Relaxed structures: I4mm BaSrTi2O6(110) [perovskite (100)] on Fm-3m CaS(100)

1 cell of BaSrTi2O6(110) on 2 of CaS(100), with [1-1-1] along [001]; the film is strained by +1.9% and +1.4% in the plane and −0.8% along its normal. The learned potential PET-MAD placed the film on the substrate, for up to three pairs of terminations. DFT then relaxed up to 6 Å on each side of the interface, with the rest of the substrate held and the rest of the film rigid, and the same atoms of each slab alone.

The strained slab of I4mm BaSrTi2O6(110) [perovskite (100)] alone (5 Ba, 30 O, 5 Sr and 10 Ti atoms), relaxed in r2SCAN+rVV10:
50
Lattice="4.0193 4.0193 0 -4.0193 4.0193 0 0 0 30.72" pbc="T T F"
O 0.092 2.059 6.598
O -1.954 4.104 6.602
O 2.025 4.099 6.603
O 0.087 6.035 6.606
Ti -2.116 5.916 6.697
Ti 1.896 5.909 6.696
Sr -0.072 3.939 8.377
O -1.965 2.045 8.536
O 2.023 2.023 8.538
Ba -0.044 7.987 8.471
O 0.047 2.003 10.497
O -2.006 4.06 10.491
O 2.024 4.061 10.501
Ti -2.125 5.906 10.511
Ti 1.897 5.909 10.509
O 0.048 6.036 10.495
O -2.004 2.024 12.438
Ba -0.051 3.963 12.437
O -1.969 6.058 12.438
Sr -0.077 7.944 12.437
Ti 1.904 1.903 14.393
O 0.047 2.006 14.392
O -1.992 4.052 14.4
O 2.028 4.052 14.386
Ti 1.903 5.923 14.392
O 0.046 6.025 14.395
O -1.969 2.039 16.35
O 2.015 2.024 16.35
Sr -0.077 3.924 16.349
Ba -0.051 7.982 16.349
Ti 1.903 1.903 18.304
O 0.046 2.006 18.307
O -1.992 4.052 18.298
O 2.027 4.052 18.313
Ti 1.904 5.923 18.305
O 0.047 6.025 18.304
O -2.01 2.011 20.246
Ba -0.051 3.96 20.212
O -1.948 6.075 20.238
Sr -0.087 7.945 20.223
O 0.019 1.976 22.187
O -2.032 4.029 22.196
O 1.996 4.03 22.25
Ti -2.105 5.925 22.251
Ti 1.918 5.93 22.251
O 0.019 6.003 22.258
Sr -0.095 3.904 23.84
O 1.991 1.998 24.129
O -1.925 2.081 24.123
Ba -0.061 7.969 24.122

The interface (5 Ba, 14 Ca, 30 O, 14 S, 5 Sr and 10 Ti atoms), relaxed in r2SCAN+rVV10:
78
Lattice="4.0193 4.0193 0 -4.0193 4.0193 0 0 0 50.4" pbc="T T F"
S -2.006 2.008 6.574
S -2.006 6.027 6.574
Ca -4.016 4.017 6.655
Ca 0.003 4.017 6.655
Ca -2.007 2.009 9.414
S -4.019 4.019 9.449
S 0 4.019 9.449
Ca -2.007 6.028 9.414
Ca 0 0 12.271
S -2.01 2.01 12.271
S 2.01 2.01 12.271
Ca 0 4.019 12.271
S 0 0 15.114
Ca -2.01 2.01 15.114
Ca 2.01 2.01 15.114
S 0 4.019 15.114
Ca 0 0 17.956
S -2.01 2.01 17.956
S 2.01 2.01 17.956
Ca 0 4.019 17.956
Ca 2.01 2.01 20.737
S 0.001 0.001 20.815
Ca -2.008 2.012 20.795
S 0.002 4.021 20.815
S 2.011 2.01 23.474
S -2.003 2.017 23.653
Ca 0.005 4.024 23.723
Ca 4.017 4.017 23.723
O 4.014 4.018 26.246
O 0.048 4.064 26.247
Ba -2.042 5.994 26.415
Sr 1.952 5.965 26.539
O -0.008 2.041 28.213
Ti -0.08 3.937 28.177
O -1.977 4.007 28.209
O 2.043 4.013 28.238
O -0.003 6.06 28.233
Ti -0.081 7.954 28.177
O 0.013 4.037 30.168
O -3.962 4.069 30.172
Sr -2.085 5.952 30.201
Ba 1.97 5.988 30.198
O 0.025 2.055 32.106
Ti -0.099 3.925 32.112
Ti 3.921 3.925 32.112
O -1.956 4.028 32.115
O 2.063 4.028 32.112
O 0.024 6.074 32.12
O 0.013 0.027 34.069
Ba 1.966 1.965 34.069
O 0.047 4.061 34.069
Sr 1.939 5.946 34.069
O 0.024 2.054 36.032
Ti -0.099 3.925 36.024
Ti 3.92 3.925 36.024
O -1.956 4.028 36.024
O 2.063 4.028 36.027
O 0.025 6.074 36.018
O 0.013 4.046 37.981
O -3.972 4.061 37.981
Sr -2.08 5.946 37.981
Ba 1.966 5.985 37.981
O 0.026 2.066 39.915
Ti -0.106 3.912 39.907
Ti 3.91 3.911 39.905
O -1.95 4.04 39.922
O 2.068 4.027 39.922
O 0.013 6.085 39.928
O 0.02 0.025 41.877
O 0.049 4.061 41.88
Ba -2.049 5.985 41.946
Sr 1.94 5.957 42.035
Ti -0.107 3.909 43.724
Ti 3.918 3.918 43.721
O 0.022 2.1 43.825
O -1.915 4.034 43.821
O 2.109 4.079 43.827
O 0.061 6.123 43.823

The strained slab of I4mm BaSrTi2O6(110) [perovskite (100)] alone (5 Ba, 30 O, 5 Sr and 10 Ti atoms), relaxed in r2SCAN+rVV10:
50
Lattice="4.0193 4.0193 0 -4.0193 4.0193 0 0 0 30.72" pbc="T T F"
O 4.006 4.018 6.587
O 0.095 4.107 6.593
Ba -2.058 5.979 6.598
Sr 1.927 5.935 6.873
O -0.001 2.036 8.473
Ti -0.079 3.939 8.468
O -1.982 4.013 8.466
O 2.038 4.003 8.534
O -0.012 6.054 8.526
Ti -0.083 7.952 8.469
Sr 1.933 1.935 10.497
O 0.009 4.034 10.468
O -3.953 4.078 10.476
Ba 1.971 5.99 10.509
O 0.027 2.058 12.408
Ti -0.097 3.928 12.414
Ti 3.923 3.929 12.414
O -1.954 4.031 12.417
O 2.066 4.031 12.414
O 0.027 6.077 12.422
O 0.015 0.03 14.371
Ba 1.968 1.969 14.37
O 0.05 4.064 14.371
Sr 1.942 5.949 14.371
O 0.027 2.058 16.334
Ti -0.096 3.928 16.326
Ti 3.923 3.928 16.326
O -1.953 4.031 16.326
O 2.066 4.031 16.329
O 0.027 6.077 16.32
O 0.015 4.049 18.283
O -3.969 4.064 18.283
Sr -2.078 5.949 18.283
Ba 1.968 5.988 18.282
O 0.028 2.069 20.217
Ti -0.104 3.915 20.208
Ti 3.913 3.914 20.207
O -1.947 4.043 20.224
O 2.07 4.03 20.224
O 0.015 6.088 20.23
O 0.022 0.028 22.179
O 0.052 4.065 22.182
Ba -2.047 5.988 22.247
Sr 1.942 5.96 22.337
Ti -0.105 3.913 24.026
Ti 3.921 3.921 24.023
O 0.024 2.103 24.127
O -1.913 4.037 24.123
O 2.112 4.082 24.129
O 0.064 6.126 24.125
